Relaxed structures from a DFT study of these cases:
- trichloro(cyclopentadienyl)hafnium adsorbed on a full inhibitor layer of acetic acid (bound by AcOH → C2H3O2* + ½ H2; 7.4 per nm²) on bare W(110)
- the reaction HfCpCl3 → Hf(C5H5)Cl2* + Cl* (HfCpCl3 = trichloro(cyclopentadienyl)hafnium) at a full inhibitor layer of acetic acid (bound by AcOH → C2H3O2* + ½ H2; 7.4 per nm²) on bare W(110)
- the reaction [C2H3O2]* + HfCpCl3 → Cl* + [C2H3O2]Hf(C5H5)Cl2* (HfCpCl3 = trichloro(cyclopentadienyl)hafnium) at a full inhibitor layer of acetic acid (bound by AcOH → C2H3O2* + ½ H2; 7.4 per nm²) on bare W(110)
- the reaction HfCpCl3 → C5H4Cl3Hf* + H* (by C-H scission; HfCpCl3 = trichloro(cyclopentadienyl)hafnium) at a full inhibitor layer of acetic acid (bound by AcOH → C2H3O2* + ½ H2; 7.4 per nm²) on bare W(110)
- trichloro(cyclopentadienyl)hafnium adsorbed on a full inhibitor layer of acetic acid (bound by AcOH → C2H3O2* + ½ H2; 7.4 per nm²), less one molecule per cell, on bare W(110)
- the reaction [C2H3O2]* + HfCpCl3 → Cl* + [C2H3O2]Hf(C5H5)Cl2* (HfCpCl3 = trichloro(cyclopentadienyl)hafnium) at a full inhibitor layer of acetic acid (bound by AcOH → C2H3O2* + ½ H2; 7.4 per nm²), less one molecule per cell, on bare W(110)
- the reaction HfCpCl3 → Hf(C5H5)Cl2* + Cl* (HfCpCl3 = trichloro(cyclopentadienyl)hafnium) at a full inhibitor layer of acetic acid (bound by AcOH → C2H3O2* + ½ H2; 7.4 per nm²), less one molecule per cell, on bare W(110)
- the reaction HfCpCl3 → C5H4Cl3Hf* + H* (by C-H scission; HfCpCl3 = trichloro(cyclopentadienyl)hafnium) at a full inhibitor layer of acetic acid (bound by AcOH → C2H3O2* + ½ H2; 7.4 per nm²), less one molecule per cell, on bare W(110)

They can include metastable forms and reference structures, such as a clean host or a free molecule. Learned potentials proposed many of the starting structures, and made any amorphous part.

A slab (C27Cl3H38HfO22W84), relaxed in r2SCAN+rVV10 with the first 42 atoms held:
175
Lattice="12.9382 0 0 -5.9863 11.47 0 0 0 30" pbc="T T F"
W 3.862 0.273 6
W 11.586 0.819 6
W 6.373 1.365 6
W 1.159 1.912 6
W 8.883 2.458 6
W 3.669 3.004 6
W -1.545 3.55 6
W 6.179 4.096 6
W 0.965 4.643 6
W 8.69 5.189 6
W 3.476 5.735 6
W -1.738 6.281 6
W 5.986 6.827 6
W 0.772 7.374 6
W 8.497 7.92 6
W 3.283 8.466 6
W -1.931 9.012 6
W 5.793 9.558 6
W 0.579 10.104 6
W -4.635 10.651 6
W 3.09 11.197 6
W 0 0 8.235
W 7.724 0.546 8.235
W 2.51 1.092 8.235
W 10.235 1.639 8.235
W 5.021 2.185 8.235
W -0.193 2.731 8.235
W 7.531 3.277 8.235
W 2.317 3.823 8.235
W 10.042 4.37 8.235
W 4.828 4.916 8.235
W -0.386 5.462 8.235
W 7.338 6.008 8.235
W 2.124 6.554 8.235
W -3.09 7.101 8.235
W 4.635 7.647 8.235
W -0.579 8.193 8.235
W 7.145 8.739 8.235
W 1.931 9.285 8.235
W -3.283 9.832 8.235
W 4.441 10.378 8.235
W -0.772 10.924 8.235
W -1.928 9.011 10.448
W 3.855 0.275 10.464
W 11.586 0.814 10.458
W 6.369 1.365 10.479
W 1.158 1.918 10.46
W 8.88 2.456 10.458
W 3.672 3.013 10.47
W -1.554 3.553 10.45
W 6.171 4.092 10.478
W 0.974 4.64 10.464
W 8.68 5.192 10.458
W 3.483 5.731 10.471
W -1.728 6.285 10.455
W 5.977 6.823 10.474
W 0.778 7.369 10.477
W 8.5 7.92 10.455
W 3.283 8.463 10.467
W 5.796 9.563 10.473
W 0.579 10.106 10.459
W -4.629 10.652 10.459
W 3.089 11.195 10.453
W -0.215 2.735 12.632
W 10.037 4.368 12.639
W -0.756 10.889 12.648
W 12.923 0.024 12.661
W 7.727 0.524 12.677
W 2.527 1.079 12.668
W 10.193 1.659 12.662
W 5.023 2.18 12.69
W 7.511 3.269 12.672
W 2.293 3.831 12.692
W -0.398 5.474 12.656
W 7.361 5.982 12.66
W 2.143 6.543 12.684
W -3.093 7.121 12.652
W 4.667 7.654 12.674
W -0.58 8.185 12.681
W 7.155 8.764 12.653
W 1.971 9.259 12.659
W -3.292 9.826 12.677
W 4.44 10.405 12.676
W 4.812 4.928 12.787
O 12.706 0.015 14.732
O 2.531 0.821 14.744
O 10.147 1.944 14.737
O -0.121 2.844 14.701
O 7.328 3.115 14.738
O 1.954 3.63 14.736
O 9.975 4.162 14.71
O -0.428 5.682 14.724
O 7.655 6.072 14.704
O -3.26 6.983 14.706
O 6.97 8.69 14.717
O 2.054 9.023 14.726
O -3.266 10.069 14.736
O 4.645 10.675 14.749
O -0.551 10.897 14.705
O 7.504 0.254 14.754
O 5.279 2.245 14.768
O 4.829 4.995 14.755
O 2.251 6.809 14.773
O -0.618 7.902 14.757
O 4.91 7.854 14.762
C 10.001 3.055 15.323
C 0.912 3.224 15.324
C 8.662 6.526 15.314
C -0.582 6.779 15.339
C 2.265 7.94 15.346
C 5.934 8.314 15.349
C -3.325 11.179 15.339
C 0.521 11.179 15.318
C 5.638 11.207 15.329
C 6.326 2.65 15.36
C 4.856 5.076 16.057
H 3.557 3.446 16.461
H 2.793 5.013 16.465
O 5.771 5.583 16.691
C 11.524 0.111 16.773
H 11.638 1.19 16.831
C 9.829 3.094 16.808
C 0.871 3.161 16.82
C 3.688 4.479 16.775
C 8.686 6.559 16.806
C -0.708 6.709 16.827
C 2.547 8.017 16.813
C 5.934 8.463 16.835
H 0.332 9.743 16.83
C 0.578 10.802 16.759
C -3.244 11.18 16.832
C 6.413 2.555 16.85
H 8.988 3.744 17.044
H 2.966 8.993 17.044
H 7.231 1.887 17.117
H -0.097 2.796 17.146
H -1.434 5.938 17.081
H 3.235 7.227 17.107
H 8.922 7.575 17.128
H 5.081 9.064 17.141
H 3.281 0.593 17.176
H 9.651 2.102 17.212
H 1.653 2.494 17.184
H 9.489 5.915 17.16
H 7.736 6.226 17.209
H -1.014 7.666 17.246
H 6.858 8.935 17.158
H -2.753 10.275 17.184
H 1.563 10.987 17.179
H -4.256 11.22 17.244
H 4.574 11.294 17.188
H 5.483 2.18 17.269
H 6.628 3.539 17.266
H 10.722 3.523 17.271
H 1.051 4.145 17.252
H 0.245 6.403 17.262
H 5.832 7.481 17.291
H 6.346 11.132 17.348
H -0.18 11.348 17.323
H 1.627 7.912 17.391
H 3.844 4.552 17.851
Cl 8.52 0.637 19.723
Cl 4.797 0.943 19.899
Cl 0.401 9.066 19.91
Hf 0.631 11.231 20.782
H 8.271 1.502 22.777
H 2.795 10.339 22.844
C 7.536 0.719 22.872
C 6.135 0.894 22.928
H 5.609 1.835 22.882
C 1.819 10.797 22.905
H 0.449 9.045 23.011
C 0.582 10.115 22.994
H -1.512 10.88 23.017
C -0.451 11.081 22.998

A slab (C27Cl3H38HfO22W84), relaxed in r2SCAN+rVV10 with the first 42 atoms held:
175
Lattice="12.9382 0 0 -5.9863 11.47 0 0 0 30" pbc="T T F"
W 3.862 0.273 6
W 11.586 0.819 6
W 6.373 1.365 6
W 1.159 1.912 6
W 8.883 2.458 6
W 3.669 3.004 6
W -1.545 3.55 6
W 6.179 4.096 6
W 0.965 4.643 6
W 8.69 5.189 6
W 3.476 5.735 6
W -1.738 6.281 6
W 5.986 6.827 6
W 0.772 7.374 6
W 8.497 7.92 6
W 3.283 8.466 6
W -1.931 9.012 6
W 5.793 9.558 6
W 0.579 10.104 6
W -4.635 10.651 6
W 3.09 11.197 6
W 0 0 8.235
W 7.724 0.546 8.235
W 2.51 1.092 8.235
W 10.235 1.639 8.235
W 5.021 2.185 8.235
W -0.193 2.731 8.235
W 7.531 3.277 8.235
W 2.317 3.823 8.235
W 10.042 4.37 8.235
W 4.828 4.916 8.235
W -0.386 5.462 8.235
W 7.338 6.008 8.235
W 2.124 6.554 8.235
W -3.09 7.101 8.235
W 4.635 7.647 8.235
W -0.579 8.193 8.235
W 7.145 8.739 8.235
W 1.931 9.285 8.235
W -3.283 9.832 8.235
W 4.441 10.378 8.235
W -0.772 10.924 8.235
W -1.553 3.553 10.449
W -1.928 9.012 10.45
W 3.856 0.274 10.465
W 11.586 0.813 10.458
W 6.37 1.364 10.48
W 1.159 1.917 10.459
W 8.881 2.455 10.457
W 3.672 3.012 10.469
W 6.171 4.093 10.477
W 0.973 4.64 10.464
W 8.68 5.192 10.456
W 3.483 5.731 10.471
W -1.728 6.286 10.455
W 5.977 6.824 10.474
W 0.777 7.37 10.477
W 8.5 7.92 10.456
W 3.282 8.463 10.468
W 5.796 9.563 10.473
W 0.578 10.106 10.461
W -4.628 10.652 10.461
W 3.088 11.194 10.454
W -0.215 2.734 12.631
W 10.039 4.369 12.636
W 12.923 0.024 12.661
W 7.728 0.521 12.679
W 2.528 1.081 12.669
W 10.195 1.658 12.659
W 5.023 2.178 12.687
W 7.515 3.27 12.663
W 2.293 3.831 12.69
W -0.398 5.473 12.655
W 7.361 5.982 12.659
W 2.143 6.543 12.683
W -3.095 7.12 12.652
W 4.667 7.653 12.675
W -0.58 8.186 12.681
W 7.154 8.762 12.654
W 1.97 9.258 12.663
W -3.29 9.829 12.681
W 4.44 10.403 12.676
W -0.753 10.889 12.656
W 4.813 4.928 12.779
O 12.704 0.015 14.73
O 2.523 0.829 14.743
O 10.149 1.944 14.736
O -0.123 2.843 14.702
O 7.336 3.118 14.725
O 1.947 3.639 14.733
O 9.981 4.163 14.708
O -0.432 5.682 14.724
O 7.648 6.069 14.708
O -3.266 6.984 14.708
O 6.968 8.69 14.72
O 2.054 9.015 14.733
O -3.269 10.077 14.743
O -0.542 10.896 14.719
O 7.512 0.255 14.761
O 5.287 2.246 14.763
O 4.843 4.997 14.76
O 2.251 6.799 14.773
O -0.624 7.902 14.758
O 4.908 7.854 14.762
O 4.642 10.676 14.751
C 6.336 2.651 15.348
C 10.006 3.056 15.32
C 0.907 3.232 15.324
C 8.654 6.529 15.315
C -0.593 6.779 15.338
C 2.263 7.929 15.348
C 5.931 8.315 15.35
C -3.343 11.188 15.343
C 0.529 11.185 15.331
C 5.635 11.211 15.329
C 4.855 5.049 16.055
H 3.569 3.387 16.38
H 2.807 4.952 16.505
O 5.745 5.583 16.714
C 11.522 0.121 16.771
H 11.657 1.199 16.825
C 6.44 2.555 16.834
C 9.833 3.1 16.805
C 0.86 3.194 16.82
C 3.708 4.397 16.758
C 8.672 6.571 16.807
C -0.738 6.707 16.824
C 2.544 7.997 16.817
C 5.923 8.473 16.835
C 0.59 10.824 16.78
C -3.295 11.204 16.837
H 0.367 9.759 16.857
H 8.992 3.756 17.023
H 7.248 1.871 17.087
H -0.09 2.785 17.149
H -1.461 5.929 17.066
H 3.239 7.208 17.101
H 8.927 7.584 17.126
H 2.959 8.973 17.055
H 5.083 9.098 17.128
H 3.351 0.535 17.175
H 9.645 2.113 17.218
H 1.675 2.584 17.21
H 6.691 3.536 17.237
H 0.978 4.198 17.228
H 9.46 5.912 17.172
H 7.712 6.263 17.205
H -1.06 7.662 17.235
H 6.855 8.925 17.165
H -2.955 10.245 17.22
H 1.569 11.034 17.202
H 4.563 11.326 17.181
H -4.295 11.417 17.222
H 5.51 2.206 17.273
H 10.726 3.528 17.269
H 0.211 6.408 17.273
H 5.792 7.498 17.298
H -0.178 11.359 17.341
H 1.625 7.878 17.392
H 6.33 11.128 17.353
H 3.876 4.399 17.834
H 5.99 5.061 18.838
H 8.549 4.363 19.211
C 6.481 4.94 19.797
Cl 8.042 1.296 19.852
Cl 4.413 2.221 19.944
C 7.837 4.587 19.991
Hf 6.495 2.713 20.901
C 5.895 5.107 21.079
H 4.862 5.355 21.271
C 8.088 4.531 21.385
H 9.023 4.257 21.852
C 6.888 4.866 22.057
Cl 6.333 1.823 23.054
H 6.749 4.89 23.126

A slab (C22H33O22W84), relaxed in r2SCAN+rVV10 with the first 42 atoms held:
161
Lattice="12.9382 0 0 -5.9863 11.47 0 0 0 25" pbc="T T F"
W 3.862 0.273 6
W 11.586 0.819 6
W 6.373 1.365 6
W 1.159 1.912 6
W 8.883 2.458 6
W 3.669 3.004 6
W -1.545 3.55 6
W 6.179 4.096 6
W 0.965 4.643 6
W 8.69 5.189 6
W 3.476 5.735 6
W -1.738 6.281 6
W 5.986 6.827 6
W 0.772 7.374 6
W 8.497 7.92 6
W 3.283 8.466 6
W -1.931 9.012 6
W 5.793 9.558 6
W 0.579 10.104 6
W -4.635 10.651 6
W 3.09 11.197 6
W 0 0 8.235
W 7.724 0.546 8.235
W 2.51 1.092 8.235
W 10.235 1.639 8.235
W 5.021 2.185 8.235
W -0.193 2.731 8.235
W 7.531 3.277 8.235
W 2.317 3.823 8.235
W 10.042 4.37 8.235
W 4.828 4.916 8.235
W -0.386 5.462 8.235
W 7.338 6.008 8.235
W 2.124 6.554 8.235
W -3.09 7.101 8.235
W 4.635 7.647 8.235
W -0.579 8.193 8.235
W 7.145 8.739 8.235
W 1.931 9.285 8.235
W -3.283 9.832 8.235
W 4.441 10.378 8.235
W -0.772 10.924 8.235
W -1.554 3.553 10.45
W -1.928 9.012 10.449
W 3.857 0.274 10.465
W 11.586 0.814 10.457
W 6.369 1.364 10.481
W 1.159 1.917 10.459
W 8.881 2.455 10.459
W 3.673 3.013 10.47
W 6.171 4.092 10.478
W 0.974 4.64 10.464
W 8.68 5.192 10.457
W 3.483 5.731 10.471
W -1.729 6.286 10.455
W 5.977 6.824 10.473
W 0.777 7.371 10.477
W 8.5 7.92 10.455
W 3.282 8.463 10.467
W 5.796 9.563 10.472
W 0.578 10.106 10.461
W -4.628 10.652 10.46
W 3.088 11.194 10.454
W -0.215 2.735 12.631
W 10.038 4.368 12.638
W 12.923 0.024 12.659
W 7.728 0.521 12.679
W 2.527 1.081 12.668
W 10.195 1.659 12.661
W 5.023 2.179 12.691
W 7.513 3.269 12.67
W 2.293 3.831 12.69
W -0.399 5.474 12.654
W 7.361 5.981 12.659
W 2.142 6.543 12.681
W -3.095 7.12 12.652
W 4.667 7.654 12.674
W -0.581 8.186 12.68
W 7.154 8.762 12.653
W 1.97 9.258 12.662
W -3.29 9.828 12.679
W 4.44 10.404 12.675
W -0.754 10.889 12.655
W 4.812 4.929 12.781
O 12.708 0.016 14.729
O 2.521 0.826 14.744
O 10.149 1.945 14.739
O -0.121 2.845 14.701
O 7.331 3.121 14.737
O 1.949 3.642 14.734
O 9.979 4.164 14.709
O -0.433 5.682 14.724
O 7.651 6.068 14.705
O -3.264 6.983 14.708
O 6.967 8.69 14.718
O 2.054 9.016 14.733
O -3.274 10.075 14.741
O -0.543 10.894 14.719
O 7.511 0.255 14.762
O 5.283 2.246 14.773
O 4.835 4.996 14.753
O 2.25 6.799 14.772
O -0.621 7.902 14.758
O 4.907 7.855 14.76
O 4.646 10.676 14.75
C 10.005 3.058 15.322
C 0.908 3.234 15.323
C 8.656 6.527 15.315
C -0.592 6.778 15.338
C 2.264 7.929 15.347
C 5.931 8.315 15.348
C -3.347 11.184 15.341
C 0.529 11.184 15.329
C 5.64 11.21 15.327
C 6.33 2.656 15.36
C 4.859 5.063 16.054
H 3.574 3.403 16.391
H 2.812 4.965 16.515
O 5.75 5.602 16.696
C 11.528 0.12 16.77
H 11.662 1.197 16.825
C 9.837 3.101 16.808
C 0.862 3.196 16.82
C 3.715 4.413 16.767
C 8.672 6.568 16.807
C -0.736 6.707 16.824
C 2.548 7.996 16.815
C 5.924 8.472 16.834
C 0.59 10.818 16.778
C -3.301 11.196 16.835
C 6.426 2.571 16.851
H 0.37 9.753 16.853
H 9.001 3.757 17.043
H 7.238 1.892 17.108
H -0.088 2.787 17.148
H -1.459 5.93 17.068
H 3.245 7.209 17.098
H 8.923 7.582 17.124
H 2.963 8.972 17.052
H 5.084 9.096 17.127
H 3.345 0.528 17.172
H 9.655 2.111 17.214
H 1.677 2.584 17.205
H 0.981 4.199 17.229
H 9.46 5.911 17.172
H 7.713 6.255 17.205
H -1.059 7.661 17.235
H 6.856 8.924 17.162
H -2.958 10.236 17.214
H 1.571 11.029 17.197
H 4.57 11.321 17.178
H -4.302 11.405 17.221
H 5.494 2.212 17.281
H 10.734 3.526 17.269
H 6.66 3.554 17.258
H 0.213 6.409 17.272
H 5.795 7.496 17.297
H -0.181 11.351 17.335
H 1.631 7.875 17.392
H 6.337 11.125 17.351
H 3.896 4.428 17.84

A slab (C27Cl3H38HfO22W84), relaxed in r2SCAN+rVV10 with the first 42 atoms held:
175
Lattice="12.9382 0 0 -5.9863 11.47 0 0 0 30" pbc="T T F"
W 3.862 0.273 6
W 11.586 0.819 6
W 6.373 1.365 6
W 1.159 1.912 6
W 8.883 2.458 6
W 3.669 3.004 6
W -1.545 3.55 6
W 6.179 4.096 6
W 0.965 4.643 6
W 8.69 5.189 6
W 3.476 5.735 6
W -1.738 6.281 6
W 5.986 6.827 6
W 0.772 7.374 6
W 8.497 7.92 6
W 3.283 8.466 6
W -1.931 9.012 6
W 5.793 9.558 6
W 0.579 10.104 6
W -4.635 10.651 6
W 3.09 11.197 6
W 0 0 8.235
W 7.724 0.546 8.235
W 2.51 1.092 8.235
W 10.235 1.639 8.235
W 5.021 2.185 8.235
W -0.193 2.731 8.235
W 7.531 3.277 8.235
W 2.317 3.823 8.235
W 10.042 4.37 8.235
W 4.828 4.916 8.235
W -0.386 5.462 8.235
W 7.338 6.008 8.235
W 2.124 6.554 8.235
W -3.09 7.101 8.235
W 4.635 7.647 8.235
W -0.579 8.193 8.235
W 7.145 8.739 8.235
W 1.931 9.285 8.235
W -3.283 9.832 8.235
W 4.441 10.378 8.235
W -0.772 10.924 8.235
W 11.586 0.812 10.45
W -1.552 3.55 10.438
W 0.978 4.638 10.449
W -1.732 6.289 10.446
W 3.869 0.268 10.494
W 6.364 1.362 10.489
W 1.166 1.913 10.455
W 8.882 2.451 10.454
W 3.678 3.008 10.468
W 6.173 4.093 10.474
W 8.681 5.195 10.452
W 3.483 5.733 10.464
W 5.977 6.825 10.469
W 0.774 7.378 10.478
W 8.501 7.922 10.457
W 3.274 8.467 10.465
W -1.923 9.016 10.466
W 5.794 9.56 10.465
W 0.571 10.113 10.484
W -4.624 10.65 10.463
W 3.078 11.194 10.457
W 12.906 0.021 12.642
W 10.221 1.67 12.643
W -0.196 2.723 12.623
W 7.525 3.28 12.647
W 10.044 4.376 12.622
W -0.385 5.442 12.606
W 7.747 0.509 12.723
W 2.523 1.093 12.672
W 5.03 2.183 12.709
W 2.306 3.827 12.676
W 7.363 5.994 12.654
W 2.142 6.544 12.666
W -3.092 7.124 12.651
W 4.653 7.656 12.667
W -0.574 8.167 12.698
W 7.135 8.757 12.653
W 1.953 9.266 12.691
W -3.32 9.836 12.691
W 4.434 10.393 12.651
W -0.773 10.898 12.746
W 4.811 4.939 12.766
O 12.656 0.026 14.718
O 2.377 0.852 14.74
O 10.277 1.998 14.702
O -0.064 2.802 14.69
O 7.345 3.267 14.687
O 1.993 3.632 14.715
O 10 4.202 14.697
O 4.814 5.036 14.732
O -0.395 5.502 14.657
O 7.655 6.091 14.697
O -3.26 7.004 14.717
O 6.923 8.693 14.722
O 2.019 8.975 14.735
O 4.622 10.639 14.715
O 5.318 2.346 14.776
O 2.234 6.762 14.765
O -0.567 7.705 14.764
O 4.865 7.856 14.75
O -3.541 10.097 14.751
O -0.877 10.997 14.898
Cl 7.868 0.389 15.089
C 6.353 2.814 15.333
C 10.077 3.092 15.299
C 0.964 3.199 15.309
C -0.57 6.566 15.312
C 8.652 6.55 15.316
C 2.226 7.891 15.344
C 5.88 8.326 15.345
C -3.707 11.208 15.337
C 5.585 11.206 15.305
H -1.935 8.851 15.946
C 4.812 5.173 16.03
C -1.02 10.769 16.094
H 2.732 5.098 16.383
H 3.537 3.557 16.497
C 11.406 0.127 16.739
O 5.726 5.685 16.659
C -1.402 9.456 16.666
H 11.645 1.183 16.822
C 6.464 2.857 16.819
C 0.933 3.15 16.806
C 9.907 3.092 16.786
C 3.63 4.611 16.75
C -0.772 6.363 16.786
C 8.65 6.607 16.808
C 2.46 7.973 16.82
C 5.845 8.506 16.828
C -4.047 11.231 16.792
H 1.036 0.349 16.919
H -1.215 5.379 16.923
H -0.463 8.957 16.921
O 5.181 0.226 17.031
H 4.391 11.429 17.048
H 7.047 1.981 17.104
H 9.497 2.138 17.108
H 0.022 2.664 17.141
H 6.989 3.756 17.129
H 9.247 3.906 17.073
H 3.194 7.236 17.138
H 8.777 7.649 17.113
H 2.797 8.977 17.066
H 4.97 9.094 17.097
H 1.796 2.609 17.19
H 0.974 4.157 17.219
H 9.508 6.057 17.192
H 7.723 6.208 17.204
H -1.409 7.117 17.232
H 6.749 9.005 17.164
H -4.196 10.226 17.177
H 5.484 2.84 17.28
H 10.873 3.242 17.277
H 0.19 6.362 17.303
H 5.756 7.534 17.306
H 2.725 0.258 17.362
H 1.529 7.783 17.357
H 6.093 11.046 17.392
H -1.973 9.59 17.581
H 2.136 11.297 17.581
H 3.757 4.745 17.823
C 1.833 11.354 18.619
Hf 5.457 0.484 18.974
H 1.092 9.295 19.038
H 8.16 2.029 19.141
C 7.82 1.047 19.432
C 1.263 10.305 19.378
Cl 4.612 2.545 19.728
Cl -2.184 10.58 19.941
C 7.271 0.707 20.694
C 0.929 10.814 20.66
H 7.113 1.387 21.516
H 0.453 10.261 21.453

A slab (C27Cl3H38HfO22W84), relaxed in r2SCAN+rVV10 with the first 42 atoms held:
175
Lattice="12.9382 0 0 -5.9863 11.47 0 0 0 30" pbc="T T F"
W 3.862 0.273 6
W 11.586 0.819 6
W 6.373 1.365 6
W 1.159 1.912 6
W 8.883 2.458 6
W 3.669 3.004 6
W -1.545 3.55 6
W 6.179 4.096 6
W 0.965 4.643 6
W 8.69 5.189 6
W 3.476 5.735 6
W -1.738 6.281 6
W 5.986 6.827 6
W 0.772 7.374 6
W 8.497 7.92 6
W 3.283 8.466 6
W -1.931 9.012 6
W 5.793 9.558 6
W 0.579 10.104 6
W -4.635 10.651 6
W 3.09 11.197 6
W 0 0 8.235
W 7.724 0.546 8.235
W 2.51 1.092 8.235
W 10.235 1.639 8.235
W 5.021 2.185 8.235
W -0.193 2.731 8.235
W 7.531 3.277 8.235
W 2.317 3.823 8.235
W 10.042 4.37 8.235
W 4.828 4.916 8.235
W -0.386 5.462 8.235
W 7.338 6.008 8.235
W 2.124 6.554 8.235
W -3.09 7.101 8.235
W 4.635 7.647 8.235
W -0.579 8.193 8.235
W 7.145 8.739 8.235
W 1.931 9.285 8.235
W -3.283 9.832 8.235
W 4.441 10.378 8.235
W -0.772 10.924 8.235
W -1.933 9.005 10.445
W 3.857 0.27 10.467
W 11.585 0.814 10.461
W 6.377 1.372 10.474
W 1.159 1.915 10.46
W 8.885 2.464 10.456
W 3.673 3.015 10.467
W -1.554 3.55 10.455
W 6.175 4.097 10.476
W 0.972 4.638 10.464
W 8.681 5.192 10.461
W 3.482 5.732 10.471
W -1.728 6.284 10.458
W 5.978 6.825 10.473
W 0.775 7.367 10.478
W 8.499 7.922 10.46
W 3.279 8.465 10.471
W 5.796 9.567 10.474
W 0.567 10.097 10.458
W -4.626 10.651 10.463
W 3.086 11.199 10.46
W 7.724 0.54 12.614
W -0.21 2.732 12.637
W 10.032 4.363 12.644
W -0.748 10.875 12.609
W -0.013 0.023 12.664
W 2.526 1.08 12.67
W 10.184 1.648 12.673
W 5.001 2.205 12.665
W 7.508 3.262 12.682
W 2.292 3.828 12.688
W -0.405 5.47 12.662
W 7.365 5.978 12.665
W 2.137 6.53 12.681
W -3.088 7.121 12.652
W 4.676 7.656 12.666
W -0.577 8.188 12.693
W 7.155 8.766 12.658
W 1.987 9.243 12.665
W -3.264 9.831 12.69
W 4.447 10.407 12.684
W 4.818 4.936 12.789
O 12.712 0.006 14.734
O 2.485 0.828 14.742
O 5.184 2.309 14.734
O -0.105 2.848 14.705
O 1.97 3.638 14.736
O 9.96 4.147 14.722
O -0.444 5.685 14.733
O 7.669 6.08 14.705
O -3.242 6.982 14.706
O 6.961 8.68 14.733
O 2.166 8.969 14.702
Cl 0.527 11.236 14.728
O 10.154 1.93 14.751
O 7.302 2.992 14.751
O 4.838 5.013 14.754
O 2.233 6.752 14.781
O 4.91 7.818 14.754
O -0.601 7.908 14.763
O -3.229 10.087 14.751
O 4.655 10.658 14.759
C 6.268 2.55 15.343
C 9.992 3.041 15.336
C 0.926 3.239 15.327
C 8.679 6.527 15.315
C -0.585 6.784 15.345
C 2.269 7.89 15.341
C 5.653 11.182 15.339
C 5.933 8.266 15.351
C -3.38 11.193 15.352
C 4.925 5.013 16.058
H 2.832 5.051 16.394
H 3.577 3.485 16.588
O 5.931 5.332 16.676
C 11.561 0.042 16.795
C 6.364 2.268 16.807
C 9.802 3.073 16.82
C 0.875 3.219 16.823
C 3.708 4.548 16.792
C 8.717 6.553 16.807
C -0.725 6.727 16.834
C 2.394 8.019 16.824
C 5.923 8.335 16.844
C -3.386 11.203 16.842
H 11.72 1.114 16.894
H 7.219 1.608 16.96
H 8.915 3.667 17.039
H 3.064 8.846 17.046
H 9.478 5.849 17.143
H -1.428 5.934 17.086
H -3.911 7.549 17.129
H 1.682 0.2 17.2
H 3.431 0.34 17.208
H 5.459 1.786 17.167
H 9.685 2.072 17.224
H 1.665 2.582 17.221
H -0.092 2.85 17.153
H 1.034 4.221 17.22
H 7.757 6.27 17.222
H 5.769 7.336 17.247
H -1.068 7.684 17.226
H 1.416 8.294 17.221
H 6.862 8.746 17.207
H 5.098 8.964 17.172
H -3.292 10.197 17.242
H 4.603 11.246 17.205
H 10.66 3.559 17.292
H 0.234 6.462 17.283
H 2.744 7.102 17.293
H 6.368 11.009 17.346
H 6.531 3.197 17.355
H 3.837 4.713 17.861
H 0.685 10.755 17.894
C 1.037 10.786 18.917
H 7.192 1.5 19.322
H -2.308 6.908 19.303
O -1.898 9.613 19.449
H 1.101 8.635 19.499
C 7.299 0.484 19.669
Cl 4.096 1.256 19.799
C 1.255 9.671 19.761
H -3.745 7.723 19.883
C -2.721 7.461 20.149
C -1.926 8.702 20.343
Hf -0.67 10.916 20.721
C 7.688 0.088 20.972
H -2.701 6.846 21.043
C 1.665 10.145 21.029
O -1.246 8.905 21.398
H 7.93 0.747 21.791
H 1.862 9.54 21.9
Cl 5.066 0.087 22.973
